Relaxed point defects in BeGeSb2 (I-42d)

Each is one defect in a periodic cell, named by the atoms that it adds and removes. Nearby atoms may have rearranged, and its site needn't be the most stable one. Unless it was free, the lattice is the bulk crystal's, which may come from another functional.

One interstitial Cl atom (Be12ClGe12Sb24, charge +1), loosely relaxed in r2SCAN+rVV10:
49
Lattice="2.9228 -8.7683 -5.872 2.9228 8.7683 -5.872 8.7683 -2.9228 5.872" pbc="T T T"
Be 5.836 -2.952 -8.791
Ge 8.869 -0.012 -8.584
Be 5.485 3.349 -8.539
Sb 4.388 -4.258 -7.317
Sb 7.267 -1.657 -7.302
Sb 4.328 1.638 -7.32
Ge 6.09 -5.905 -6.081
Be 8.746 -2.938 -5.86
Ge 5.856 0.044 -5.878
Ge 5.808 5.928 -5.771
Sb 4.8 -7.903 -4.833
Sb 7.47 -4.417 -4.38
Sb 13.339 -4.406 -4.387
Sb 4.221 -1.469 -4.447
Sb 10.05 -1.465 -4.417
Sb 7.547 1.474 -4.449
Sb 4.194 4.376 -4.39
Cl 3.622 -5.828 -4.272
Be 8.807 -5.862 -2.96
Ge 11.696 -2.908 -2.969
Be 2.945 -0.012 -3.002
Be 8.767 -0.013 -2.96
Ge 5.943 2.961 -3.032
Ge 5.796 -2.952 -2.936
Ge 11.424 3.063 -2.891
Sb 4.56 1.237 -1.652
Sb 1.465 -1.333 -1.558
Sb 10.259 -4.562 -1.499
Sb 7.324 -1.332 -1.507
Sb 7.305 4.578 -1.455
Sb 10.26 -10.338 -1.402
Sb 7.384 -7.04 -1.406
Sb 10.158 1.291 -1.435
Sb 4.319 -4.467 -1.328
Be 5.898 -0.025 -0.053
Be 11.667 5.718 -0.085
Be 5.853 -5.796 -0.013
Be 11.691 -5.843 -0.025
Ge 8.788 -2.933 -0.02
Be 11.665 0.021 -0.005
Ge 8.737 2.938 0.029
Ge 8.782 -8.714 0.068
Sb 7.01 -4.235 1.446
Sb 10.147 -6.986 1.52
Sb 10.402 -1.455 1.455
Sb 4.583 -1.387 1.513
Sb 7.127 1.432 1.464
Ge 8.781 -0.001 2.922
Be 5.84 -2.841 3.01

One interstitial Cl atom (Be12ClGe12Sb24, atomic moments summing to 0.4 μB), loosely relaxed in r2SCAN+rVV10:
49
Lattice="2.9228 -8.7683 -5.872 2.9228 8.7683 -5.872 8.7683 -2.9228 5.872" pbc="T T T"
Be 5.833 -2.93 -8.813
Ge 8.858 -0.014 -8.608
Be 5.515 3.319 -8.549
Sb 4.386 -4.182 -7.327
Sb 7.278 -1.671 -7.304
Sb 4.335 1.635 -7.32
Ge 6.07 -5.858 -6.095
Be 8.76 -2.934 -5.859
Ge 5.854 0.026 -5.874
Ge 5.807 5.937 -5.768
Sb 4.884 -7.968 -4.94
Sb 7.482 -4.395 -4.382
Sb 13.344 -4.384 -4.407
Sb 4.204 -1.469 -4.435
Sb 10.044 -1.453 -4.419
Sb 7.54 1.477 -4.449
Sb 4.183 4.372 -4.394
Cl 3.642 -5.894 -4.276
Be 8.795 -5.854 -2.959
Ge 11.693 -2.908 -2.971
Be 2.948 0.002 -2.993
Be 8.752 -0.011 -2.96
Ge 5.929 2.955 -3.018
Ge 5.796 -2.946 -2.931
Ge 11.437 3.054 -2.882
Sb 1.464 -1.31 -1.557
Sb 4.553 1.231 -1.624
Sb 10.254 -4.566 -1.491
Sb 7.312 -1.312 -1.496
Sb 7.313 4.583 -1.459
Sb 10.247 -10.343 -1.41
Sb 7.36 -7.038 -1.42
Sb 10.154 1.276 -1.436
Sb 4.322 -4.468 -1.326
Be 11.655 5.736 -0.095
Be 5.848 -5.798 -0.012
Be 11.669 -5.843 -0.001
Ge 8.783 -2.927 -0.018
Be 5.89 -0.024 -0.031
Be 11.662 0.01 -0.007
Ge 8.735 2.931 0.034
Ge 8.776 -8.701 0.06
Sb 7.017 -4.258 1.451
Sb 4.599 -1.405 1.532
Sb 10.399 -1.449 1.468
Sb 7.115 1.432 1.479
Sb 10.158 -7.02 1.556
Ge 8.786 0.022 2.949
Be 5.856 -2.86 3.003

One interstitial Cl atom (Be32ClGe32Sb64, charge -1), loosely relaxed in r2SCAN+rVV10:
129
Lattice="11.6911 11.6911 0 -11.6911 11.6911 0 0 11.6911 11.744" pbc="T T T"
Be -5.811 5.86 0.008
Be 0.01 5.865 0.018
Be 5.859 5.879 0.021
Ge -2.911 8.771 0.009
Ge 2.934 8.77 0.011
Be -5.822 11.734 0.007
Be 0.011 11.722 0.009
Be 5.808 11.742 0.009
Ge -8.759 14.621 0.018
Ge -2.936 14.56 0.004
Ge 8.782 14.605 0.011
Ge 2.901 14.66 0.006
Be -0.108 17.695 0.149
Sb -1.324 22.073 1.445
Sb -1.274 4.386 1.472
Sb -4.548 7.317 1.499
Sb 1.289 7.321 1.497
Sb -1.278 10.248 1.464
Sb 4.573 10.233 1.471
Sb -7.064 10.287 1.481
Sb -10.389 13.166 1.506
Sb -4.577 13.158 1.503
Sb 1.299 13.163 1.497
Sb 7.112 13.174 1.488
Sb -1.327 15.958 1.491
Sb 4.629 16.036 1.452
Sb -7.119 16.091 1.467
Sb -4.572 19.014 1.501
Cl -1.26 19.025 1.493
Sb 1.625 19 1.494
Be -0.141 20.323 2.794
Be 0.003 8.799 2.949
Ge -2.917 11.704 2.949
Ge 2.934 11.691 2.945
Ge -8.762 17.543 2.95
Be -5.819 8.802 2.958
Ge 8.748 11.751 2.959
Be -11.685 14.635 2.96
Be -5.881 14.617 2.958
Be 0.018 14.604 2.968
Be 5.865 14.619 2.957
Ge -2.981 17.466 3.033
Ge 3.088 17.489 2.989
Ge 8.777 17.536 2.953
Be -5.84 20.479 2.955
Ge 2.901 23.342 2.965
Sb 1.373 21.676 4.346
Sb -1.452 7.492 4.419
Sb -4.364 10.066 4.429
Sb 1.466 10.062 4.42
Sb -7.337 13.319 4.415
Sb -1.458 13.345 4.425
Sb 4.392 13.331 4.421
Sb -10.222 15.907 4.423
Sb 1.486 15.921 4.405
Sb 7.311 15.902 4.425
Sb -7.3 19.179 4.426
Sb 4.427 19.192 4.449
Sb -4.361 21.746 4.415
Sb -1.453 25.036 4.441
Sb -4.458 15.848 4.472
Sb -1.493 19.139 4.568
Be 2.886 20.485 5.842
Be -2.902 8.8 5.892
Be 2.936 8.797 5.881
Ge 0.004 11.705 5.883
Be -2.935 14.628 5.893
Be 2.929 14.642 5.882
Be 8.774 14.64 5.891
Ge -5.877 17.523 5.919
Ge 0.027 17.517 5.937
Ge 5.872 17.553 5.904
Be -2.94 20.491 5.941
Ge -5.831 23.378 5.88
Ge 0.02 23.365 5.87
Ge 5.837 23.386 5.881
Be 2.919 26.326 5.9
Ge 0.007 29.234 5.892
Sb -4.215 13.163 7.338
Sb 1.649 13.162 7.339
Sb -10.032 19.011 7.334
Sb -4.207 18.993 7.344
Sb 7.49 19.029 7.348
Sb 4.161 21.934 7.328
Sb -4.207 24.857 7.341
Sb 1.612 24.863 7.345
Sb -1.628 10.263 7.364
Sb -7.52 16.084 7.41
Sb -1.629 16.063 7.373
Sb 4.215 16.093 7.366
Sb 1.664 19.009 7.355
Sb -7.474 21.933 7.371
Sb -1.633 21.94 7.374
Sb -1.64 27.775 7.364
Ge 0.014 8.788 8.785
Be -2.941 11.724 8.814
Be 2.922 11.71 8.828
Ge 0.001 14.604 8.822
Be -2.909 17.552 8.817
Be 2.934 17.559 8.834
Be 8.742 17.554 8.782
Ge -5.825 20.459 8.807
Ge 0.003 20.46 8.819
Ge 5.804 20.481 8.787
Be -2.92 23.408 8.816
Be 2.909 23.416 8.811
Ge -5.841 26.318 8.825
Ge 0.009 26.341 8.84
Ge 5.837 26.304 8.828
Be 2.891 29.25 8.86
Sb 7.22 22.163 10.233
Sb -1.502 30.554 10.169
Sb -1.453 12.967 10.28
Sb -4.364 16.245 10.282
Sb 1.463 16.25 10.288
Sb -7.26 18.811 10.261
Sb -1.45 18.818 10.29
Sb 4.399 18.825 10.29
Sb -10.212 22.086 10.304
Sb -4.377 22.104 10.285
Sb 1.465 22.102 10.289
Sb -7.301 24.673 10.29
Sb -1.449 24.659 10.268
Sb 4.349 24.69 10.299
Sb -4.37 27.945 10.301
Sb 1.387 28.021 10.36
Be 0.03 11.757 11.742
Ge -8.609 20.509 11.716
Ge 8.704 20.554 11.682

One interstitial C atom (Be12CGe12Sb24, charge +2), loosely relaxed in r2SCAN+rVV10:
49
Lattice="2.9228 -8.7683 -5.872 2.9228 8.7683 -5.872 8.7683 -2.9228 5.872" pbc="T T T"
Be 5.851 -0.016 -11.702
Ge 8.742 -0.014 -8.75
Sb 7.208 -1.698 -7.425
Sb 4.457 1.612 -7.423
Sb 4.311 -4.184 -7.242
Be 8.71 -2.886 -5.922
Ge 5.905 0.004 -5.885
Ge 5.846 -5.778 -5.81
Be 2.917 -2.814 -5.823
Ge 11.655 0.043 -5.808
C 2.392 3.701 -4.76
Sb 4.23 -7.318 -4.388
Sb 13.328 -4.469 -4.435
Sb 7.475 -4.305 -4.362
Sb 10.053 -1.504 -4.419
Sb 4.231 -1.362 -4.372
Sb 7.604 1.48 -4.44
Sb 4.463 4.456 -4.19
Be 2.06 4.954 -3.644
Be 2.953 -5.807 -2.978
Ge 11.705 -2.968 -2.952
Be 8.73 -0.102 -2.989
Be 8.745 -5.765 -2.897
Ge 5.84 -2.848 -2.909
Be 2.994 0.066 -2.878
Ge 5.956 2.767 -2.852
Be 8.746 5.813 -2.903
Sb 10.087 1.399 -1.635
Sb 7.31 -7.116 -1.454
Sb 4.399 -4.547 -1.492
Sb 1.445 -1.234 -1.481
Sb 7.249 4.578 -1.461
Sb 10.215 -4.481 -1.403
Sb 7.277 -1.207 -1.419
Sb 10.098 -10.469 -1.326
Sb 4.369 1.304 -1.344
Be 11.773 0.163 -0.306
Ge 2.974 -2.858 -0.06
Be 5.91 -5.75 -0.01
Ge 8.852 -2.736 0.027
Ge 8.695 2.944 -0.014
Be 5.836 0.023 0.081
Sb 10.427 -7.261 1.467
Sb 7.194 -4.259 1.454
Sb 4.555 -1.453 1.541
Sb 7.096 1.503 1.55
Sb 10.381 -1.253 1.755
Ge 8.791 -5.787 2.892
Ge 8.571 0.022 3.174

One interstitial C atom (Be12CGe12Sb24, charge -2), loosely relaxed in r2SCAN+rVV10:
49
Lattice="2.9228 -8.7683 -5.872 2.9228 8.7683 -5.872 8.7683 -2.9228 5.872" pbc="T T T"
Be 5.888 -2.858 -8.915
Ge 8.862 -0.184 -8.65
Sb 4.563 1.713 -7.497
Sb 4.325 -3.904 -7.437
Sb 7.281 -1.728 -7.246
Be 3.017 2.919 -5.966
Ge 5.879 0.054 -5.868
Ge 5.838 5.826 -5.852
Be 8.841 -2.914 -5.849
Ge 5.581 -5.355 -5.673
Sb 4.59 -8.071 -4.807
C 4.216 -6.04 -4.518
Sb 13.264 -4.409 -4.46
Sb 10.062 -1.419 -4.411
Sb 4.206 -1.349 -4.354
Sb 4.226 4.348 -4.388
Sb 7.548 -4.232 -4.295
Sb 7.446 1.538 -4.341
Be 3.22 -5.75 -3.189
Ge 11.642 2.774 -3.097
Be 8.729 0.014 -2.951
Be 8.754 -5.8 -2.888
Ge 11.713 -2.863 -2.947
Ge 5.837 -2.831 -2.865
Be 2.841 0.032 -2.866
Be 8.811 5.741 -2.896
Ge 5.669 2.802 -2.75
Sb 1.379 -1.47 -1.603
Sb 10.249 -10.411 -1.504
Sb 10.2 1.245 -1.472
Sb 7.285 4.52 -1.473
Sb 7.332 -7.122 -1.428
Sb 4.397 -4.552 -1.442
Sb 10.16 -4.418 -1.433
Sb 7.203 -1.121 -1.42
Sb 3.883 1.269 -1.004
Be 11.547 5.594 -0.192
Ge 8.839 -8.761 -0.002
Be 5.848 -5.844 0.004
Be 11.657 -5.651 -0.013
Ge 8.686 -2.779 0.029
Ge 8.702 2.864 0.014
Be 5.68 0.036 0.108
Sb 10.526 -7.287 1.388
Sb 7.116 -4.386 1.456
Sb 10.43 -1.394 1.466
Sb 7.05 1.459 1.529
Sb 4.619 -1.596 1.559
Ge 8.792 0.087 2.967

One interstitial C atom (Be12CGe12Sb24, charge -1, atomic moments summing to 0.5 μB), loosely relaxed in r2SCAN+rVV10:
49
Lattice="2.9228 -8.7683 -5.872 2.9228 8.7683 -5.872 8.7683 -2.9228 5.872" pbc="T T T"
Be 5.864 -2.873 -8.889
Ge 8.863 -0.232 -8.655
Sb 4.572 1.698 -7.5
Sb 4.289 -3.937 -7.422
Sb 7.27 -1.738 -7.238
Be 3.027 2.908 -5.963
Ge 5.869 0.047 -5.864
Be 8.725 2.922 -5.882
Ge 5.808 5.839 -5.852
Be 8.842 -2.918 -5.837
Ge 5.646 -5.358 -5.703
Sb 4.639 -8.108 -4.82
C 4.361 -6.059 -4.433
Sb 13.256 -4.401 -4.435
Sb 4.195 -1.357 -4.358
Sb 10.073 -1.401 -4.411
Sb 4.21 4.352 -4.382
Sb 7.538 -4.222 -4.276
Sb 7.427 1.535 -4.336
Be 3.23 -5.73 -3.21
Be 8.735 0.029 -2.952
Ge 11.651 2.787 -3.038
Be 8.744 -5.808 -2.893
Ge 11.71 -2.855 -2.946
Ge 5.841 -2.796 -2.863
Be 2.847 0.043 -2.878
Be 8.813 5.707 -2.92
Ge 5.671 2.827 -2.754
Sb 1.374 -1.423 -1.591
Sb 10.217 -10.417 -1.512
Sb 7.277 -7.136 -1.461
Sb 4.386 -4.501 -1.455
Sb 10.205 1.237 -1.456
Sb 7.291 4.517 -1.462
Sb 10.159 -4.414 -1.445
Sb 7.222 -1.11 -1.413
Sb 3.943 1.286 -1.056
Be 11.528 5.631 -0.166
Ge 8.802 -8.75 -0.034
Be 11.63 -5.664 -0.006
Ge 8.693 -2.787 0.024
Ge 8.712 2.866 0.022
Be 5.698 0.044 0.102
Sb 10.462 -7.277 1.386
Sb 7.143 -4.425 1.439
Sb 4.629 -1.605 1.528
Sb 10.427 -1.397 1.461
Sb 7.059 1.463 1.53
Ge 8.779 0.066 2.963

One interstitial C atom (Be12CGe12Sb24, charge +1, atomic moments summing to 0.5 μB), loosely relaxed in r2SCAN+rVV10:
49
Lattice="2.9228 -8.7683 -5.872 2.9228 8.7683 -5.872 8.7683 -2.9228 5.872" pbc="T T T"
Sb 6.797 0.818 -9.925
Be 5.846 -2.968 -8.878
Ge 8.816 -0.186 -8.585
Sb 4.697 1.516 -7.656
Sb 4.342 -4.117 -7.393
Sb 7.316 -1.859 -7.247
Be 3.018 2.882 -5.992
Ge 5.908 -0.094 -5.883
Ge 5.753 -5.604 -5.769
Be 8.863 -3.038 -5.839
Be 8.755 2.917 -5.838
Ge 5.814 5.815 -5.831
Sb 13.173 -4.583 -4.481
C 4.419 -5.991 -4.444
Sb 4.209 -1.452 -4.388
Sb 10.068 -1.478 -4.447
Sb 7.448 1.449 -4.383
Sb 4.194 4.292 -4.427
Sb 7.552 -4.357 -4.316
Be 3.306 -5.403 -3.319
Ge 11.679 -2.973 -3.015
Be 8.773 -0.037 -2.987
Be 8.776 -5.885 -2.903
Ge 5.905 -2.858 -2.916
Be 2.919 0.008 -2.908
Ge 5.77 2.852 -2.879
Be 8.75 5.816 -2.916
Sb 10.27 1.209 -1.553
Sb 10.22 -10.404 -1.474
Sb 10.186 -4.496 -1.462
Sb 7.33 4.454 -1.475
Sb 7.296 -7.127 -1.419
Sb 4.447 -4.484 -1.419
Sb 1.466 -1.298 -1.433
Sb 7.284 -1.19 -1.446
Sb 4.228 1.322 -1.32
Be 11.674 -5.747 -0.058
Be 11.47 5.631 -0.072
Ge 8.785 -8.759 0.005
Ge 8.718 -2.87 -0.007
Be 5.751 -0.016 0.028
Ge 8.68 2.705 -0.05
Sb 10.352 -7.164 1.395
Sb 10.449 -1.488 1.416
Sb 7.1 -4.352 1.471
Sb 4.524 -1.513 1.503
Sb 7.067 1.358 1.518
Ge 8.729 -5.793 2.932
Ge 8.815 -0.019 2.925

One interstitial C atom (Be32CGe32Sb64), loosely relaxed in r2SCAN+rVV10:
129
Lattice="11.6911 11.6911 0 -11.6911 11.6911 0 0 11.6911 11.744" pbc="T T T"
Ge -2.947 8.797 0.008
Ge 2.939 8.772 0.001
Be -5.857 11.722 0.02
Ge -2.913 14.598 0.005
Ge 2.928 14.594 0.003
Be 0.005 17.528 0.002
Ge 2.942 20.409 0.014
Ge 2.829 3.144 0.194
Sb -1.356 4.525 1.362
Sb -6.989 10.094 1.42
C -10.292 14.42 1.379
Sb -1.383 21.771 1.449
Sb -4.57 7.292 1.468
Sb 1.301 7.333 1.49
Sb -1.28 10.239 1.458
Sb 4.573 10.246 1.455
Sb 1.285 13.149 1.49
Sb 7.136 13.148 1.491
Sb -4.55 13.153 1.498
Sb -1.278 16.064 1.467
Sb 4.571 16.059 1.455
Sb -7.042 16.173 1.519
Sb -4.6 18.964 1.516
Sb 1.293 18.961 1.495
Sb -10.625 12.423 1.8
Be 0.25 3.209 2.524
Be 0.004 8.795 2.944
Be 5.863 8.814 2.945
Ge 2.926 11.684 2.945
Be -5.82 14.641 2.95
Be 5.85 14.617 2.945
Ge -2.921 17.514 2.948
Ge 2.934 17.497 2.949
Ge 8.74 17.549 2.937
Ge -2.876 23.397 2.926
Ge -2.913 11.681 2.952
Be 0.002 14.619 2.953
Ge -8.717 17.602 2.964
Be 0.016 20.433 2.951
Be 5.897 20.393 2.966
Ge 3.123 23.123 3.008
Sb -1.273 25.078 4.247
Sb -1.46 7.479 4.398
Sb -4.363 10.027 4.412
Sb 1.465 10.052 4.424
Sb -7.28 13.292 4.377
Sb -1.454 13.32 4.429
Sb 4.389 13.319 4.42
Sb -10.184 15.907 4.361
Sb -4.368 15.888 4.439
Sb 1.467 15.872 4.424
Sb 7.333 15.865 4.4
Sb -1.452 19.15 4.421
Sb 4.407 19.121 4.427
Sb -4.351 21.771 4.404
Sb -7.281 19.238 4.452
Sb 1.499 21.619 4.471
Ge 0.007 5.82 5.838
Be -8.762 14.587 5.834
Ge 0.046 23.372 5.814
Be -2.859 26.288 5.813
Be -2.903 8.777 5.888
Be 2.924 8.816 5.921
Ge 0.009 11.681 5.903
Be -2.908 14.618 5.907
Be 2.933 14.62 5.897
Ge -5.836 17.545 5.876
Ge 0.004 17.504 5.893
Ge 5.872 17.483 5.892
Be 2.955 20.397 5.928
Be -2.907 20.483 5.87
Ge -5.844 23.369 5.892
Ge 5.862 23.357 5.87
Sb -4.197 13.13 7.338
Sb -7.49 16.062 7.318
Sb -10.053 18.978 7.314
Sb -4.196 19.014 7.328
Sb 7.502 18.981 7.327
Sb -1.622 21.961 7.316
Sb 1.662 24.825 7.31
Sb -4.215 24.86 7.33
Sb -1.623 27.738 7.324
Sb -1.632 10.22 7.38
Sb 1.646 13.155 7.359
Sb -1.632 16.065 7.392
Sb 4.217 16.057 7.385
Sb 1.632 18.971 7.358
Sb 4.221 21.903 7.356
Sb -7.489 21.954 7.413
Be -2.912 11.704 8.828
Ge -5.849 14.6 8.788
Be -8.774 17.524 8.787
Be -2.921 17.565 8.815
Be 2.948 17.558 8.814
Ge 5.866 20.448 8.8
Ge -5.84 20.454 8.82
Ge 0.004 20.492 8.78
Be -2.919 23.41 8.793
Be 2.94 23.389 8.804
Ge 0.017 26.28 8.787
Be -2.917 29.2 8.788
Ge -0.006 32.103 8.814
Ge 0.029 14.619 8.852
Be -8.782 23.43 8.886
Ge -5.894 26.258 8.888
Sb -1.458 12.98 10.297
Sb -4.391 16.244 10.255
Sb 1.445 16.343 10.266
Sb -7.31 18.791 10.254
Sb 4.403 18.828 10.278
Sb -1.482 18.891 10.251
Sb -10.227 22.052 10.291
Sb -4.395 22.13 10.266
Sb 1.476 22.1 10.274
Sb 7.312 22.079 10.281
Sb -1.452 24.66 10.269
Sb 4.394 24.66 10.271
Sb -4.379 27.924 10.281
Sb 1.467 27.921 10.27
Sb -1.474 30.459 10.276
Sb -7.445 24.715 10.462
Be -5.85 17.534 11.732
Be 5.872 17.561 11.733
Be -0.013 17.655 11.696
Be 11.526 23.182 11.688
Be 0.008 23.398 11.741
Be 5.861 23.401 11.741
Ge 8.75 26.308 11.743
Ge -3.004 32.049 11.73
